Relaxed structures from a DFT study of these cases:
- a Si dangling bond (backed by two Si and one O) with added F near the interface of HfO2/nitrided SiO2 on Si(001)
- a Si dangling bond (backed by two Si and one O) near the interface of HfO2/nitrided SiO2 on Si(001)

They can include metastable forms and reference structures, such as a clean host or a free molecule. Learned potentials proposed many of the starting structures, and made any amorphous part.

A periodic cell (FH4Hf33N8O122Si124, charge -1), relaxed in r2SCAN:
292
Lattice="10.8885 0 0 0 10.8885 0 0.129 1.8907 38.3862" pbc="T T T"
O 2.269 8.223 0.038
Si 6.527 1.264 0.284
Si 1.686 2.235 0.26
Si 9.99 4.986 0.34
Si 7.032 7.479 0.308
Si 9.164 9.772 0.323
Si 4.726 10.568 0.406
Si 3.852 4.448 0.495
Si 1.233 7.158 0.808
Si 2.834 0.574 1.52
Si 5.548 3.152 1.485
Si 0.079 3.275 1.645
Si 8.26 5.963 1.608
Si 5.492 8.696 1.627
Si 8.132 0.425 1.761
Si 10.782 8.749 1.757
Si 2.731 5.857 1.981
Si 6.881 4.543 2.884
Si 1.427 10.109 2.939
Si 4.123 1.913 2.998
Si 9.572 1.874 2.969
Si 4.152 7.358 3.044
Si 9.475 7.335 3.109
Si 6.817 9.944 3.134
Si 1.358 4.486 3.236
Si 8.196 3.222 4.347
Si 5.558 5.948 4.273
Si 5.43 0.489 4.371
Si 0.085 0.554 4.355
Si 10.86 5.947 4.436
Si 2.74 8.71 4.367
Si 2.854 3.241 4.518
Si 8.176 8.657 4.514
Si 6.837 1.825 5.707
Si 1.356 7.337 5.732
Si 9.599 10.063 5.728
Si 1.426 1.862 5.787
Si 9.523 4.568 5.786
Si 4.254 4.699 5.849
Si 6.83 7.27 5.807
Si 4.084 10.049 5.776
F 5.34 5.817 6.958
Si 8.204 0.496 7.082
Si 5.495 3.13 7.113
Si 10.91 3.208 7.13
Si 2.678 5.964 7.097
Si 5.441 8.673 7.132
Si 10.9 8.681 7.107
Si 2.725 0.477 7.168
Si 8.199 5.915 7.178
Si 4.108 1.842 8.505
Si 9.524 1.847 8.479
Si 6.815 4.532 8.501
Si 1.371 4.596 8.482
Si 4.063 7.295 8.492
Si 9.59 7.289 8.502
Si 1.356 9.999 8.499
Si 6.836 10.041 8.47
Si 10.885 0.486 9.828
Si 2.757 3.256 9.849
Si 2.698 8.627 9.844
Si 8.184 8.641 9.825
Si 5.485 0.511 9.868
Si 8.199 3.231 9.852
Si 0.077 5.948 9.901
Si 5.44 5.907 9.856
Si 4.061 9.994 11.126
Si 1.349 1.89 11.155
Si 6.813 1.943 11.236
Si 9.584 4.561 11.206
Si 6.84 7.243 11.185
Si 9.561 9.976 11.194
Si 4.08 4.616 11.292
Si 1.46 7.265 11.326
Si 5.363 8.561 12.443
Si 2.712 11.39 12.434
Si 8.201 11.412 12.457
Si 10.924 3.232 12.601
Si 8.259 5.92 12.569
Si 0.049 8.623 12.604
Si 5.448 3.312 12.674
Si 2.82 5.937 12.815
Si 6.701 10.058 13.567
Si 3.979 1.871 13.84
Si 9.537 1.796 13.894
Si 1.423 10.034 13.864
Si 9.624 7.26 14.007
Si 1.357 4.556 14.114
Si 6.871 4.695 14.056
Si 4.293 7.301 14.195
Si 7.812 8.482 14.76
Si 5.18 11.142 14.957
Si 8.366 3.33 15.213
Si 3.007 8.976 15.227
Si 0.206 11.509 15.209
Si 2.41 2.829 15.316
Si 6.476 6.69 15.373
Si 10.583 5.587 15.495
O 9.499 4.396 15.65
O 4.129 10.097 15.648
O 1.271 1.722 15.811
H 7.967 9.124 16.075
O 5.956 0.946 16.18
O 10.361 10.696 16.434
H 3.087 3.318 16.54
O 7.822 2.717 16.633
O 2.262 8.547 16.628
O 7.262 6.704 16.932
O 10.802 5.877 17.114
Si 6.995 1.48 17.251
O 7.997 11.158 17.622
Si 9.41 10.37 17.684
O 4.464 7.811 17.839
O 9.255 8.735 17.847
O 2.307 6.25 17.865
Si 2.833 7.773 17.936
Si 7.98 7.72 18.027
Si 0.873 5.683 18.403
O 6.058 2.004 18.464
O 6.824 8.75 18.498
O 1.394 4.155 18.815
O 4.208 3.956 18.892
O 10.113 11.005 19.012
Si 5.424 8.229 19.077
Si 5.64 3.298 19.306
O 8.299 6.731 19.335
N 2.403 8.329 19.458
N 6.89 4.341 19.594
Si 2.783 4.213 19.676
O 0.267 6.403 19.742
O 2.718 11.075 19.841
O 5.718 6.889 19.962
O 4.824 9.426 19.969
Si 7.019 5.93 20.081
Si 3.221 9.58 20.23
O 8.397 1.918 20.304
Si 9.586 11.759 20.327
O 2.771 5.499 20.628
O 2.844 2.872 20.691
O 0.082 1.698 20.905
O 5.489 2.69 20.929
O 9.784 4.238 21.095
Hf 1.799 7.295 21.203
Hf 7.736 3.537 21.444
O 9.384 10.616 21.442
Hf 9.743 6.346 21.477
O 10.771 8.28 21.587
Hf 1.937 11.548 21.576
Si 4.088 2.76 21.748
N 7.58 5.701 21.686
Si 10.603 3.043 21.87
N 2.688 9.448 21.867
O 8.33 8.225 21.965
Si 9.581 9.214 22.179
O 0.632 5.909 22.321
O 3.612 1.394 22.499
O 1.073 3.34 22.624
O 9.333 2.515 22.736
O 4.081 3.979 22.812
O 2.991 6.765 22.868
O 5.485 8.176 23.046
Hf 7.124 7.147 23.252
O 7.005 3.409 23.395
Hf 2.154 4.962 23.398
O 1.359 11.319 23.499
O 9.217 6.359 23.665
Hf 3.653 8.547 23.667
O 9.701 9.591 23.758
O 1.45 8.376 24.305
Hf 8.364 2.311 24.544
Hf 3.07 1.279 24.588
O 4.941 2.119 24.629
Hf 5.352 4.135 24.554
O 6.385 5.889 24.766
O 7.104 11.578 24.756
Hf 0.565 10.001 24.943
O 1.09 5.651 24.978
O 3.594 10.282 25.033
O 2.05 3.022 25.052
O 3.61 4.932 25.14
O 7.504 8.302 25.064
O 9.819 11.841 25.075
O 9.913 3.665 25.178
Hf 9.945 5.654 25.338
Hf 8.313 10.103 25.345
O 3.748 7.66 25.508
Hf 0.332 2.298 25.965
Hf 1.949 7.237 25.998
O 1.497 11.506 26.008
O 9.95 9.494 26.295
O 7.718 2.59 26.439
Hf 5.779 1.421 26.474
Hf 6.925 6.863 26.542
O 5.335 3.603 26.616
O 8.497 5.737 26.635
O 3.658 1.621 26.702
Hf 3.22 3.795 26.842
O 1.432 9.075 26.753
O 10.874 6.703 27.041
Hf 3.066 10.4 27.192
O 5.589 8.196 27.329
O 7.7 10.897 27.271
O 10.229 1.811 27.627
O 1.4 3.249 27.59
O 2.623 5.94 27.633
O 5.098 10.639 27.554
O 5.853 5.771 27.922
O 8.103 8.216 28.005
Hf 10.093 8.495 27.992
Hf 8.292 1.819 28.27
O 6.212 1.959 28.423
Hf 6.572 9.558 28.533
Hf 4.394 7.18 28.613
O 3.088 8.794 28.627
O 1.923 11.238 28.66
O 3.882 3.821 28.838
Hf 5.936 3.922 28.807
Hf 0.899 5.738 28.859
Hf 0.728 1.981 29.198
O 7.926 3.604 29.329
O 10.315 10.03 29.262
O 0.562 7.677 29.355
O 10.706 4.085 29.518
O 5.61 8.322 29.833
Hf 1.533 9.604 29.929
O 9.531 1.706 29.978
O 4.636 6.059 30.322
O 7.364 10.497 30.264
O 2.057 5.676 30.359
O 1.993 2.883 30.601
Hf 3.423 4.382 30.799
O 5.523 3.59 30.884
Hf 9.304 3.693 30.905
O 0.851 11.614 30.933
O 8.81 5.591 31.111
O 3.034 9.821 31.138
Hf 9.732 10.922 31.209
O 0.193 9.285 31.643
Hf 5.468 7.474 31.727
Si 6.699 10.673 31.844
Si 6.044 2.675 32.15
N 5.552 11.965 32.058
O 7.728 2.776 32.298
O 0.145 4.123 32.335
Hf 1.187 2.275 32.402
N 5.716 9.39 32.374
Si 8.47 6.398 32.477
O 9.115 7.906 32.488
N 10.117 1.733 32.59
O 6.894 6.492 32.618
O 0.548 6.682 32.587
Hf 3.995 10.477 32.643
N 8.17 10.983 32.647
Si 10.712 8.137 32.71
O 3.082 3.867 32.81
O 3.989 6.946 32.886
Si 8.589 12.486 33.289
Si 10.884 5.364 33.367
O 5.575 3.46 33.491
O 2.605 12.052 33.483
O 9.285 5.593 33.647
O 2.896 9.476 33.951
Si 4.14 3.886 34.075
O 0.294 8.648 34.162
Si 3.96 6.809 34.492
O 1.051 2.539 34.826
O 0.715 5.062 34.784
Si 1.8 8.636 34.771
O 8.278 1.886 34.864
O 4.238 5.267 34.866
Si 2.498 1.759 35.012
O 2.468 7.179 35.006
O 3.685 2.812 35.201
O 5.133 7.701 35.196
Si 0.441 3.795 35.761
O 9.74 3.706 35.943
O 1.589 9.297 36.21
Si 8.681 2.529 36.323
O 2.503 11.681 36.257
O 4.24 9.717 36.579
Si 5.132 8.359 36.678
Si 2.732 10.205 36.873
O 7.392 3.109 37.131
O 1.219 3.719 37.15
O 9.567 12.406 37.249
O 6.579 8.749 37.271
H 9.624 6.347 37.426
H 4.621 12.107 37.374
O 4.438 7.276 37.633
O 2.914 5.269 38.248
O 8.253 10.494 38.231
O 0.393 8.004 38.355

A periodic cell (FH4Hf33N8O122Si124, charge +1), relaxed in r2SCAN:
292
Lattice="10.8885 0 0 0 10.8885 0 0.129 1.8907 38.3862" pbc="T T T"
O 2.246 8.258 0.036
Si 1.659 2.265 0.228
Si 6.513 1.289 0.265
Si 9.946 5.009 0.33
Si 7 7.498 0.291
Si 9.14 9.801 0.301
Si 4.699 10.595 0.389
Si 3.835 4.486 0.48
Si 1.211 7.194 0.784
Si 2.803 0.604 1.488
Si 5.535 3.193 1.463
Si 0.046 3.293 1.621
Si 8.215 5.987 1.608
Si 5.464 8.722 1.615
Si 10.751 8.779 1.735
Si 8.111 0.448 1.751
Si 2.71 5.894 1.968
Si 4.107 1.949 2.94
Si 6.846 4.573 2.907
Si 1.391 10.147 2.901
Si 9.544 1.901 2.952
Si 4.127 7.388 3.05
Si 9.435 7.369 3.083
Si 6.781 9.981 3.116
Si 1.304 4.536 3.194
Si 0.046 0.571 4.331
Si 5.418 0.57 4.328
Si 8.184 3.253 4.34
Si 5.513 5.974 4.328
Si 2.706 8.762 4.324
Si 2.764 3.215 4.435
Si 10.812 5.986 4.41
Si 8.131 8.679 4.494
Si 6.809 1.89 5.704
Si 4.141 4.633 5.713
Si 1.324 7.381 5.671
Si 4.042 10.15 5.687
Si 9.557 10.084 5.713
Si 1.374 1.883 5.778
Si 9.492 4.611 5.778
Si 6.792 7.297 5.814
Si 2.676 5.97 6.991
Si 5.428 8.806 7.016
Si 2.717 0.536 7.147
Si 8.179 0.531 7.075
Si 5.461 3.24 7.095
Si 10.9 3.261 7.124
Si 10.879 8.707 7.085
Si 8.175 5.968 7.182
Si 3.78 7.637 8.163
Si 4.112 1.891 8.489
Si 9.535 1.863 8.466
Si 6.885 4.503 8.483
Si 1.405 4.628 8.473
Si 9.595 7.316 8.502
Si 1.3 10.083 8.457
Si 6.835 10.057 8.476
F 4.867 6.77 9.227
Si 5.492 0.543 9.848
Si 10.873 0.527 9.841
Si 8.201 8.648 9.835
Si 2.6 8.724 9.828
Si 8.238 3.209 9.871
Si 2.77 3.269 9.851
Si 0.09 5.964 9.887
Si 5.779 5.614 10.186
Si 4.094 9.987 11.088
Si 1.372 1.895 11.164
Si 6.829 1.933 11.248
Si 9.627 4.563 11.215
Si 9.59 9.979 11.206
Si 6.99 7.242 11.315
Si 1.479 7.257 11.319
Si 4.092 4.539 11.376
Si 5.374 8.536 12.43
Si 2.742 11.374 12.42
Si 8.226 11.407 12.462
Si 0.068 3.226 12.62
Si 0.094 8.628 12.621
Si 5.489 3.261 12.742
Si 8.372 5.898 12.67
Si 2.86 5.953 12.834
Si 6.715 10.044 13.541
Si 3.989 1.831 13.859
Si 9.559 1.787 13.904
Si 1.472 10.041 13.879
Si 1.393 4.56 14.126
Si 6.908 4.678 14.095
Si 9.7 7.28 14.071
Si 4.331 7.31 14.216
Si 7.845 8.489 14.75
Si 5.227 11.134 14.969
Si 0.225 11.499 15.224
Si 2.435 2.821 15.333
Si 8.404 3.312 15.252
Si 3.054 8.988 15.265
Si 6.517 6.691 15.376
Si 10.634 5.591 15.538
O 9.553 4.393 15.577
O 4.201 10.086 15.683
O 1.28 1.73 15.805
H 7.959 9.163 16.048
O 6.058 1.023 16.09
O 10.374 10.673 16.419
H 3.131 3.306 16.544
O 2.279 8.556 16.627
O 7.916 2.717 16.686
O 7.296 6.695 16.895
O 10.792 5.838 17.145
Si 7.041 1.482 17.265
O 8.006 11.123 17.59
Si 9.425 10.349 17.687
O 2.288 6.249 17.813
O 4.469 7.784 17.817
O 9.258 8.713 17.807
Si 2.836 7.757 17.947
Si 7.991 7.7 18.037
O 6.062 1.982 18.439
Si 0.891 5.665 18.433
O 6.82 8.725 18.46
O 1.425 4.136 18.796
O 4.223 3.92 18.864
O 10.124 10.993 18.997
Si 5.426 8.201 19.067
Si 5.653 3.275 19.309
O 8.303 6.704 19.314
N 2.408 8.311 19.456
N 6.907 4.314 19.577
Si 2.811 4.194 19.668
O 0.279 6.383 19.754
O 2.726 11.055 19.839
O 5.732 6.862 19.937
O 4.831 9.404 19.948
Si 7.031 5.899 20.081
Si 3.229 9.56 20.231
O 8.406 1.891 20.283
Si 9.6 11.739 20.329
O 2.805 5.512 20.568
O 2.86 2.869 20.689
O 0.094 1.674 20.9
O 5.496 2.666 20.919
O 9.798 4.214 21.103
Hf 1.819 7.265 21.223
O 9.405 10.577 21.42
Hf 7.755 3.513 21.451
Hf 9.758 6.318 21.528
O 10.787 8.246 21.604
Hf 1.948 11.519 21.585
N 7.587 5.675 21.683
Si 4.099 2.743 21.752
Si 10.616 3.016 21.875
N 2.701 9.419 21.865
O 8.345 8.193 21.963
Si 9.594 9.186 22.182
O 0.661 5.87 22.327
O 3.621 1.374 22.496
O 1.087 3.306 22.629
O 9.336 2.48 22.724
O 4.094 3.963 22.812
O 3.002 6.728 22.877
O 5.487 8.154 23.038
Hf 7.122 7.133 23.258
O 7.014 3.389 23.388
Hf 2.162 4.922 23.438
O 1.367 11.293 23.498
O 9.235 6.33 23.662
Hf 3.659 8.521 23.681
O 9.705 9.576 23.755
O 1.458 8.357 24.306
Hf 8.369 2.288 24.544
Hf 3.081 1.26 24.59
O 4.949 2.102 24.629
Hf 5.363 4.116 24.559
O 6.394 5.871 24.765
O 7.109 11.559 24.755
Hf 0.57 9.984 24.946
O 2.057 3.011 25.041
O 1.092 5.63 24.998
O 3.602 10.263 25.034
O 3.622 4.914 25.146
O 7.511 8.281 25.056
O 9.825 11.822 25.071
O 9.916 3.648 25.172
Hf 8.316 10.085 25.345
Hf 9.945 5.634 25.354
O 3.752 7.636 25.515
Hf 0.337 2.283 25.96
Hf 1.948 7.227 26.008
O 1.503 11.493 26.004
O 9.953 9.479 26.295
O 7.718 2.577 26.433
Hf 5.783 1.405 26.476
Hf 6.925 6.851 26.548
O 5.339 3.586 26.621
O 8.493 5.719 26.642
O 3.66 1.609 26.7
Hf 3.223 3.777 26.846
O 1.437 9.065 26.753
O 10.871 6.697 27.048
Hf 3.067 10.39 27.198
O 5.591 8.19 27.329
O 7.702 10.887 27.271
O 10.228 1.797 27.621
O 1.402 3.227 27.584
O 2.622 5.935 27.642
O 5.098 10.63 27.56
O 5.846 5.761 27.92
O 8.099 8.204 28
Hf 10.086 8.489 27.996
Hf 8.293 1.811 28.263
O 6.217 1.947 28.426
Hf 6.573 9.55 28.534
Hf 4.39 7.174 28.61
O 3.086 8.79 28.634
O 1.921 11.227 28.663
O 3.877 3.812 28.839
Hf 5.931 3.911 28.802
Hf 0.898 5.742 28.865
Hf 0.724 1.968 29.188
O 7.922 3.607 29.318
O 10.308 10.028 29.262
O 0.559 7.679 29.361
O 10.699 4.09 29.506
O 5.61 8.316 29.834
Hf 1.524 9.595 29.931
O 9.526 1.708 29.977
O 4.627 6.055 30.322
O 7.371 10.484 30.273
O 2.048 5.672 30.372
O 1.983 2.879 30.592
Hf 3.415 4.377 30.793
O 5.517 3.588 30.888
Hf 9.291 3.707 30.878
O 0.842 11.608 30.932
O 8.802 5.604 31.112
O 3.012 9.791 31.164
Hf 9.717 10.919 31.205
O 0.171 9.286 31.647
Hf 5.462 7.468 31.717
Si 6.693 10.664 31.846
Si 6.033 2.666 32.147
N 5.541 11.955 32.053
O 7.718 2.774 32.296
O 0.139 4.119 32.326
Hf 1.174 2.266 32.381
N 5.707 9.382 32.38
Si 8.456 6.397 32.484
O 9.099 7.906 32.52
N 10.112 1.723 32.6
O 6.879 6.485 32.629
O 0.537 6.69 32.589
Hf 3.994 10.471 32.641
Si 10.696 8.142 32.717
N 8.157 10.979 32.658
O 3.073 3.868 32.812
O 3.974 6.958 32.882
Si 10.873 5.363 33.347
Si 8.578 12.488 33.276
O 5.563 3.434 33.502
O 2.589 12.056 33.484
O 9.276 5.581 33.647
O 2.912 9.499 34.007
Si 4.13 3.884 34.071
O 0.299 8.655 34.167
Si 3.951 6.805 34.478
O 1.021 2.532 34.846
O 0.706 5.068 34.773
Si 1.801 8.633 34.773
O 8.261 1.906 34.86
O 4.245 5.268 34.863
Si 2.477 1.766 35.002
O 2.466 7.174 35.014
O 3.654 2.829 35.215
O 5.118 7.707 35.199
Si 0.423 3.806 35.738
O 9.724 3.736 35.966
O 1.589 9.266 36.238
Si 8.663 2.555 36.297
O 2.481 11.691 36.26
O 4.242 9.75 36.612
Si 5.117 8.383 36.657
Si 2.717 10.216 36.856
O 7.377 3.13 37.136
O 1.191 3.751 37.146
O 9.538 12.429 37.246
O 6.568 8.762 37.268
H 9.571 6.379 37.421
H 4.595 12.139 37.36
O 4.429 7.322 37.65
O 2.893 5.304 38.263
O 8.226 10.515 38.252
O 0.351 8.026 38.381

A periodic cell (FH4Hf33N8O122Si124, net moment 1 μB), relaxed in r2SCAN:
292
Lattice="10.8885 0 0 0 10.8885 0 0.129 1.8907 38.3862" pbc="T T T"
O 2.263 8.238 0.037
Si 1.682 2.24 0.24
Si 6.53 1.266 0.275
Si 9.973 4.989 0.338
Si 7.031 7.478 0.298
Si 9.16 9.773 0.302
Si 4.721 10.567 0.401
Si 3.856 4.454 0.484
Si 1.233 7.17 0.796
Si 2.825 0.576 1.505
Si 5.552 3.162 1.485
Si 0.07 3.271 1.629
Si 8.248 5.971 1.621
Si 5.495 8.697 1.627
Si 10.772 8.758 1.745
Si 8.132 0.421 1.751
Si 2.741 5.87 1.97
Si 9.568 1.868 2.947
Si 6.868 4.557 2.905
Si 1.413 10.117 2.915
Si 4.133 1.903 2.97
Si 9.481 7.342 3.105
Si 4.156 7.361 3.055
Si 6.812 9.959 3.129
Si 1.341 4.51 3.198
Si 0.064 0.543 4.345
Si 8.207 3.227 4.321
Si 5.543 5.953 4.342
Si 2.735 8.732 4.337
Si 5.43 0.508 4.381
Si 10.871 5.958 4.445
Si 2.791 3.187 4.455
Si 8.164 8.656 4.503
Si 6.83 1.883 5.69
Si 4.155 4.613 5.728
Si 1.405 7.342 5.713
Si 9.584 10.059 5.735
Si 1.4 1.846 5.792
Si 9.522 4.561 5.76
Si 6.83 7.28 5.812
Si 4.069 10.054 5.752
Si 8.203 0.556 7.069
Si 0.033 3.233 7.129
Si 5.493 3.233 7.102
Si 2.774 5.976 7.085
Si 0.057 8.687 7.095
Si 5.443 8.712 7.123
Si 2.742 0.497 7.167
Si 8.226 5.924 7.161
Si 4.108 1.902 8.482
Si 9.542 1.869 8.473
Si 1.422 4.607 8.457
Si 6.82 4.581 8.492
Si 4.106 7.307 8.487
Si 9.673 7.288 8.485
Si 1.368 10.023 8.492
Si 6.834 10.139 8.453
F 6.977 7.482 8.629
Si 8.076 8.538 9.723
Si 8.188 3.243 9.839
Si 2.7 8.622 9.829
Si 10.859 11.355 9.844
Si 5.476 0.568 9.857
Si 2.746 3.256 9.863
Si 0.124 5.949 9.895
Si 5.449 5.923 9.903
Si 1.327 1.884 11.138
Si 9.504 9.914 11.127
Si 4.074 9.998 11.095
Si 6.812 1.962 11.238
Si 9.583 4.581 11.184
Si 4.067 4.616 11.288
Si 6.846 7.24 11.287
Si 1.474 7.271 11.331
Si 2.704 11.384 12.42
Si 8.215 11.404 12.427
Si 5.347 8.582 12.482
Si 10.914 3.234 12.596
Si 8.274 5.907 12.626
Si 10.928 8.64 12.587
Si 5.444 3.322 12.68
Si 2.825 5.943 12.83
Si 6.712 10.079 13.565
Si 3.97 1.868 13.816
Si 9.53 1.793 13.877
Si 1.424 10.033 13.854
Si 9.649 7.271 14.018
Si 1.353 4.556 14.105
Si 6.864 4.674 14.078
Si 4.283 7.313 14.214
Si 7.822 8.49 14.749
Si 5.192 11.163 14.959
Si 8.368 3.314 15.237
Si 0.197 11.505 15.204
Si 2.408 2.822 15.309
Si 3.008 9.002 15.255
Si 6.485 6.694 15.373
Si 10.589 5.59 15.511
O 9.496 4.405 15.608
O 4.146 10.116 15.649
O 1.266 1.719 15.793
O 5.965 1.028 16.142
H 7.961 9.129 16.065
O 10.344 10.691 16.415
H 3.093 3.311 16.527
O 2.258 8.59 16.647
O 7.875 2.708 16.671
O 7.269 6.702 16.91
O 10.785 5.854 17.125
Si 7.002 1.483 17.261
O 7.973 11.127 17.591
Si 9.399 10.363 17.675
O 2.283 6.269 17.83
O 4.455 7.808 17.832
O 9.249 8.727 17.828
Si 2.823 7.782 17.947
Si 7.977 7.712 18.028
Si 0.874 5.681 18.412
O 6.059 1.992 18.467
O 6.814 8.738 18.479
O 1.41 4.155 18.799
O 4.213 3.942 18.876
O 10.099 11.014 18.989
Si 5.418 8.218 19.074
Si 5.643 3.291 19.311
O 8.294 6.721 19.321
N 2.4 8.327 19.467
N 6.896 4.331 19.587
Si 2.795 4.21 19.668
O 0.267 6.395 19.747
O 2.721 11.069 19.847
O 5.719 6.876 19.95
O 4.825 9.416 19.967
Si 7.021 5.918 20.08
Si 3.223 9.574 20.24
O 8.393 1.906 20.299
Si 9.586 11.753 20.322
O 2.788 5.514 20.593
O 2.848 2.879 20.689
O 0.083 1.689 20.898
O 5.487 2.687 20.929
O 9.787 4.227 21.099
Hf 1.806 7.28 21.215
Hf 7.741 3.529 21.448
O 9.399 10.595 21.422
Hf 9.748 6.333 21.501
O 10.777 8.261 21.599
Hf 1.936 11.54 21.583
N 7.581 5.693 21.683
Si 4.087 2.759 21.751
Si 10.605 3.031 21.871
N 2.693 9.439 21.875
O 8.334 8.213 21.964
Si 9.586 9.202 22.178
O 0.643 5.886 22.324
O 3.61 1.391 22.498
O 1.077 3.321 22.625
O 9.332 2.499 22.731
O 4.082 3.977 22.814
O 2.991 6.746 22.877
O 5.483 8.166 23.043
Hf 7.121 7.143 23.253
O 7.007 3.403 23.393
Hf 2.153 4.941 23.422
O 1.359 11.31 23.502
O 9.224 6.347 23.662
Hf 3.653 8.534 23.675
O 9.7 9.59 23.754
O 1.45 8.368 24.31
Hf 8.364 2.303 24.544
Hf 3.074 1.272 24.59
O 4.943 2.114 24.629
Hf 5.355 4.129 24.557
O 6.388 5.883 24.765
O 7.104 11.572 24.755
Hf 0.564 9.995 24.945
O 2.052 3.02 25.045
O 1.088 5.642 24.991
O 3.595 10.275 25.034
O 3.614 4.926 25.147
O 7.506 8.294 25.059
O 9.82 11.834 25.074
O 9.913 3.659 25.174
Hf 9.942 5.647 25.345
Hf 8.312 10.097 25.343
O 3.747 7.652 25.518
Hf 0.333 2.292 25.961
Hf 1.945 7.234 26.006
O 1.499 11.502 26.008
O 9.948 9.488 26.293
O 7.717 2.587 26.437
Hf 5.779 1.416 26.475
Hf 6.925 6.859 26.544
O 5.336 3.596 26.619
O 8.493 5.729 26.639
O 3.658 1.617 26.701
Hf 3.221 3.788 26.845
O 1.429 9.072 26.758
O 10.87 6.7 27.047
Hf 3.067 10.396 27.194
O 5.591 8.195 27.329
O 7.701 10.894 27.27
O 10.229 1.806 27.623
O 1.4 3.238 27.586
O 2.621 5.938 27.64
O 5.098 10.637 27.557
O 5.849 5.768 27.919
O 8.102 8.212 28.002
Hf 10.091 8.494 27.992
Hf 8.292 1.818 28.265
O 6.214 1.955 28.425
Hf 6.574 9.555 28.532
Hf 4.393 7.178 28.609
O 3.088 8.793 28.63
O 1.924 11.233 28.662
O 3.88 3.818 28.839
Hf 5.934 3.919 28.804
Hf 0.897 5.741 28.864
Hf 0.727 1.974 29.191
O 7.924 3.607 29.326
O 10.313 10.03 29.261
O 0.561 7.679 29.359
O 10.704 4.086 29.513
O 5.612 8.319 29.832
Hf 1.53 9.599 29.929
O 9.529 1.707 29.975
O 4.634 6.056 30.319
O 7.373 10.488 30.269
O 2.053 5.674 30.367
O 1.99 2.88 30.595
Hf 3.42 4.38 30.796
O 5.519 3.588 30.886
Hf 9.301 3.697 30.893
O 0.848 11.61 30.932
O 8.813 5.597 31.115
O 3.023 9.8 31.154
Hf 9.725 10.92 31.204
O 0.182 9.285 31.645
Hf 5.471 7.468 31.719
Si 6.7 10.666 31.844
Si 6.039 2.668 32.146
N 5.549 11.956 32.052
O 7.722 2.774 32.295
O 0.149 4.121 32.33
Hf 1.184 2.269 32.388
N 5.716 9.383 32.376
Si 8.468 6.395 32.483
O 9.111 7.904 32.511
N 10.114 1.733 32.588
O 6.891 6.486 32.624
O 0.546 6.686 32.592
Hf 3.999 10.471 32.639
Si 10.708 8.14 32.715
N 8.167 10.98 32.653
O 3.079 3.865 32.811
O 3.987 6.949 32.88
Si 8.585 12.488 33.279
Si 10.884 5.362 33.358
O 5.57 3.439 33.497
O 2.601 12.05 33.48
O 9.286 5.584 33.65
O 2.915 9.487 33.986
Si 4.137 3.881 34.072
O 0.305 8.654 34.164
Si 3.963 6.803 34.482
O 1.038 2.526 34.836
O 0.717 5.058 34.779
Si 1.809 8.631 34.772
O 8.274 1.897 34.859
O 4.248 5.264 34.862
Si 2.491 1.756 35.005
O 2.474 7.172 35.006
O 3.669 2.819 35.209
O 5.133 7.701 35.193
Si 0.438 3.793 35.748
O 9.738 3.719 35.958
O 1.598 9.27 36.228
Si 8.678 2.539 36.307
O 2.504 11.675 36.253
O 4.251 9.72 36.606
Si 5.136 8.358 36.667
Si 2.734 10.201 36.865
O 7.389 3.114 37.133
O 1.214 3.725 37.145
O 9.559 12.411 37.242
O 6.584 8.74 37.273
H 9.6 6.363 37.424
H 4.616 12.111 37.37
O 4.453 7.274 37.633
O 8.253 10.489 38.227
O 2.914 5.275 38.255
O 0.379 8.005 38.377
